Relaxed crystal structures

ThOTe (P4/nmm), relaxed in LDA:
{"group": "P4/nmm", "origin": 2, "cell": {"a": 4.079, "c": 7.433}, "sites": [["Th", "2c", 0.25, 0.25, 0.1694], ["O", "2a", 0.75, 0.25, 0], ["Te", "2c", 0.25, 0.25, 0.6329]]}

NdOCl (P4/nmm), relaxed in LDA:
{"group": "P4/nmm", "origin": 2, "cell": {"a": 3.975, "c": 6.637}, "sites": [["Nd", "2c", 0.25, 0.25, 0.1777], ["O", "2a", 0.75, 0.25, 0], ["Cl", "2c", 0.25, 0.25, 0.6268]]}

ThPoO (P4/nmm), relaxed in r2SCAN:
{"group": "P4/nmm", "origin": 2, "cell": {"a": 4.073, "c": 9.436}, "sites": [["Th", "2c", 0.25, 0.25, 0.1375], ["O", "2a", 0.75, 0.25, 0], ["Po", "2c", 0.25, 0.25, 0.6762]]}
